Relaxed surfaces of ZrSiGeO6 (P312)

Miller indices refer to the conventional cell with roughly a = 4.8 Å, c = 4.6 Å. A slab's termination, or an adsorbate's site, needn't be the most stable one. Unless it was free, the lattice is the bulk crystal's, which may come from another functional.

A (10-11) slab (4 Ge, 24 O, 4 Si and 4 Zr atoms), relaxed in r2SCAN with the first 15 atoms held:
36
Lattice="4.7605 0 0 2.3803 6.1443 0 0 0 26.3902" pbc="T T F"
O 3.059 5.771 10.881
Si 2.38 4.145 11.18
O 1.582 2.565 11.428
Zr 2.38 0.612 11.689
O 5.665 4.844 11.905
Ge 4.761 3.223 12.199
O 4.082 1.514 12.589
O 3.178 4.055 12.776
O 1.476 0.587 13.614
O 5.439 3.004 13.938
Si 4.761 1.379 14.237
O 6.343 5.943 14.485
Zr 2.38 3.99 14.746
O 3.284 2.077 14.962
Ge 2.38 0.456 15.256
O 6.149 6.074 7.545
O 3.192 2.362 7.836
Si 2.567 0.845 8.279
O 4.004 5.305 8.316
O 0.994 1.447 8.632
Zr 4.645 3.347 8.694
Ge 2.422 5.906 9.019
O 1.73 4.243 9.536
O 3.255 0.7 9.822
O 3.868 3.339 10.558
O 4.017 4.917 15.714
O 0.792 1.314 15.83
O 6.159 3.969 16.59
O 3.022 0.302 16.989
Si 4.738 4.841 17.412
Zr 4.89 1.252 17.737
O 3.898 3.196 17.734
O 3.26 5.472 18.114
Ge 2.235 3.797 18.213
O 1.588 2.169 18.664
O 5.649 4.772 18.858

A (11-22) slab (7 Ge, 42 O, 7 Si and 7 Zr atoms), relaxed in r2SCAN:
63
Lattice="6.5892 0 0 0 8.2455 0 0 0 27.9641" pbc="T T F"
O 6.022 7.853 7.274
O 1.744 1.243 8.188
Zr 0.239 8.179 8.771
O 1.809 6.397 8.864
O 4.307 2.703 9.044
Ge 3.172 1.432 9.088
O 4.059 8.156 9.119
O 4.349 5.55 9.277
Si 3.328 6.747 9.423
O 0.186 4.105 10.252
O 0.004 1.671 10.494
Zr 4.659 4.027 10.488
Ge 1.267 5.597 10.585
O 6.512 6.831 10.563
O 2.436 4.095 10.738
O 2.489 1.586 10.802
Si 1.247 2.828 10.868
O 2.737 6.831 10.997
O 4.909 8.222 12.03
O 4.773 2.724 12.231
O 4.884 5.619 12.167
Ge 6.078 1.406 12.26
Si 6.089 6.878 12.251
O 0.84 5.655 12.442
Zr 2.79 0.06 12.481
O 0.898 2.753 12.501
O 0.698 8.237 12.561
O 3.235 4.095 13.715
O 3.177 1.547 13.847
O 3.078 6.847 13.923
Si 4.435 2.811 13.982
Zr 1.141 4.298 13.982
Ge 4.435 5.518 13.982
O 5.793 6.847 14.041
O 5.694 1.547 14.117
O 5.636 4.095 14.25
O 1.584 8.237 15.403
Zr 6.08 0.06 15.483
O 1.384 2.753 15.463
O 1.441 5.655 15.522
Ge 2.792 1.406 15.704
O 4.098 2.724 15.733
Si 2.781 6.878 15.713
O 3.987 5.619 15.797
O 3.961 8.222 15.934
O 6.133 6.831 16.967
Si 1.035 2.828 17.096
O 6.381 1.586 17.162
O 6.435 4.095 17.226
Ge 1.015 5.597 17.379
O 2.359 6.831 17.402
O 2.278 1.671 17.47
Zr 4.212 4.027 17.476
O 2.096 4.105 17.712
Si 5.543 6.747 18.541
O 4.522 5.55 18.688
O 4.812 8.156 18.845
Ge 5.699 1.432 18.876
O 4.564 2.703 18.921
O 0.472 6.397 19.1
Zr 2.042 8.179 19.193
O 0.538 1.243 19.776
O 2.849 7.853 20.69

A (11-20) slab (5 Ge, 30 O, 5 Si and 5 Zr atoms), relaxed in r2SCAN:
45
Lattice="4.5558 0 0 0 8.2455 0 0 0 26.3293" pbc="T T F"
O 0.987 5.495 7.468
O 1.65 0.002 7.581
O 1.305 2.483 7.644
Ge 1.926 6.694 8.332
Zr 0.221 3.918 8.419
Si 2.19 1.315 8.525
O 3.422 0.262 9.14
O 3.236 2.671 9.126
O 3.169 5.63 9.157
O 1.273 1.448 9.961
O 1.208 6.755 10.003
O 1.271 4.189 10.115
Si 2.288 5.543 10.749
Zr 4.48 0.011 10.78
Ge 2.32 2.775 10.797
O 3.311 4.237 11.395
O 3.262 6.746 11.566
O 3.3 1.51 11.708
O 1.279 5.58 12.254
O 1.289 2.677 12.366
O 1.277 0.094 12.504
Si 2.278 1.4 13.165
Zr 0 4.159 13.165
Ge 2.278 6.904 13.165
O 3.278 0.094 13.825
O 3.267 2.677 13.963
O 3.277 5.58 14.075
O 1.256 1.51 14.621
O 1.294 6.746 14.763
O 1.244 4.237 14.935
Zr 0.076 0.011 15.549
Ge 2.235 2.775 15.532
Si 2.268 5.543 15.581
O 3.285 4.189 16.215
O 3.348 6.755 16.326
O 3.283 1.448 16.369
O 1.134 0.262 17.19
O 1.32 2.671 17.203
O 1.386 5.63 17.172
Si 2.366 1.315 17.805
Zr 4.334 3.918 17.91
Ge 2.63 6.694 17.998
O 2.906 0.002 18.748
O 3.25 2.483 18.685
O 3.569 5.495 18.862

A (0001) slab (6 Ge, 36 O, 6 Si and 6 Zr atoms), relaxed in r2SCAN:
54
Lattice="4.7605 0 0 0 8.2455 0 0 0 28.6674" pbc="T T F"
O 1.997 4.309 8.241
O 4.429 7.944 8.476
O 0.082 2.674 8.618
O 2.491 1.462 8.7
O 2.015 6.979 8.718
O 4.213 5.429 8.808
Ge 1.161 5.488 9.082
Si 3.545 6.888 9.196
Zr 0.797 1.025 9.41
Zr 3.187 3.163 9.369
O 1.387 5.679 10.915
O 3.667 6.775 10.885
O 1.699 0.015 11.113
O 3.984 1.611 11.063
O 1.51 2.595 11.056
O 4.123 4.022 11.119
Ge 4.672 5.472 12.035
Si 2.282 6.932 12.011
Ge 2.44 1.39 12.109
Si 0.056 2.756 12.104
O 3.076 5.643 12.942
O 0.813 6.806 12.977
O 0.829 1.533 13.138
O 0.694 4.097 13.082
O 3.073 8.153 13.057
O 3.319 2.67 13.15
Zr 0.002 0.021 14.333
Zr 2.379 4.143 14.334
O 1.551 5.656 15.529
O 3.822 6.792 15.517
O 4.068 4.031 15.61
O 1.687 8.22 15.586
O 4.065 1.52 15.725
O 1.568 2.683 15.69
Ge 2.469 1.35 16.632
Ge 4.7 5.513 16.558
Si 2.324 6.878 16.563
Si 0.099 2.809 16.657
O 3.018 8.144 17.549
O 0.681 4.138 17.554
O 3.157 5.734 17.604
O 0.87 6.718 17.612
O 0.993 1.556 17.752
O 3.474 2.652 17.782
Zr 1.584 5.147 19.257
Zr 3.954 7.286 19.298
Si 3.596 2.765 19.472
Ge 1.22 1.366 19.586
O 2.927 1.307 19.859
O 0.365 2.856 19.949
O 4.65 5.585 19.968
O 2.298 6.797 20.049
O 2.712 3.821 20.191
O 0.383 0.186 20.427
